Relaxed crystal structures

KMnWF6 (R3), relaxed in r2SCAN+U:
{"group": "R3", "cell": {"a": 5.898, "c": 14.3}, "sites": [["W", "3a", 0, 0, 0], ["Mn", "3a", 0, 0, 0.5004], ["K", "3a", 0, 0, 0.2505], ["F", "9b", 0.1986, 0.3314, 0.0825], ["F", "9b", 0.7966, 0.6687, 0.9176]]}

MnReF6 (R3), relaxed in r2SCAN+U:
{"group": "R3", "cell": {"a": 5.608, "c": 13.296}, "sites": [["Re", "3a", 0, 0, 0], ["Mn", "3a", 0, 0, 0.3372], ["F", "9b", 0.2887, 0.3078, 0.0776], ["F", "9b", 0.0203, 0.3116, 0.9251]]}

MnReF6 (C2/m), relaxed in r2SCAN+U:
{"group": "C2/m", "cell": {"a": 9.523, "b": 5.752, "c": 5.481, "beta": 125.16}, "sites": [["Re", "2a", 0, 0, 0], ["Mn", "2d", 0, 0.5, 0.5], ["F", "4i", 0.2398, 0, 0.1293], ["F", "8j", 0.0549, 0.2411, 0.2952]]}

KMnWF6 (Pmmm), relaxed in r2SCAN+U:
{"group": "Pmmm", "cell": {"a": 4.152, "b": 5.827, "c": 6.035}, "sites": [["K", "1a", 0, 0, 0], ["Mn", "1f", 0.5, 0.5, 0], ["W", "1d", 0.5, 0, 0.5], ["F", "1c", 0, 0, 0.5], ["F", "1e", 0, 0.5, 0], ["F", "4v", 0.5, 0.2258, 0.2351]]}

KMnMoF6 (Pmmm), relaxed in r2SCAN+U:
{"group": "Pmmm", "cell": {"a": 4.154, "b": 5.855, "c": 5.975}, "sites": [["K", "1a", 0, 0, 0], ["Mn", "1f", 0.5, 0.5, 0], ["Mo", "1d", 0.5, 0, 0.5], ["F", "1c", 0, 0, 0.5], ["F", "1e", 0, 0.5, 0], ["F", "4v", 0.5, 0.2278, 0.2379]]}

MnWF5 (Amm2), relaxed in r2SCAN+U:
{"group": "Amm2", "cell": {"a": 4.061, "b": 4.153, "c": 13.77}, "sites": [["W", "2a", 0, 0, 0.152], ["Mn", "2a", 0, 0, 0.8562], ["F", "2a", 0, 0, 0.0038], ["F", "2a", 0, 0, 0.6622], ["F", "2a", 0, 0, 0.3046], ["F", "2b", 0.5, 0, 0.1513], ["F", "2b", 0.5, 0, 0.8386]]}

KMnWF6 (P4mm), relaxed in r2SCAN+U:
{"group": "P4mm", "cell": {"a": 4.144, "c": 8.588}, "sites": [["W", "1a", 0, 0, 0], ["Mn", "1a", 0, 0, 0.523], ["K", "1b", 0.5, 0.5, 0.2908], ["F", "1a", 0, 0, 0.2403], ["F", "1a", 0, 0, 0.7636], ["F", "2c", 0.5, 0, 0.0134], ["F", "2c", 0.5, 0, 0.4812]]}
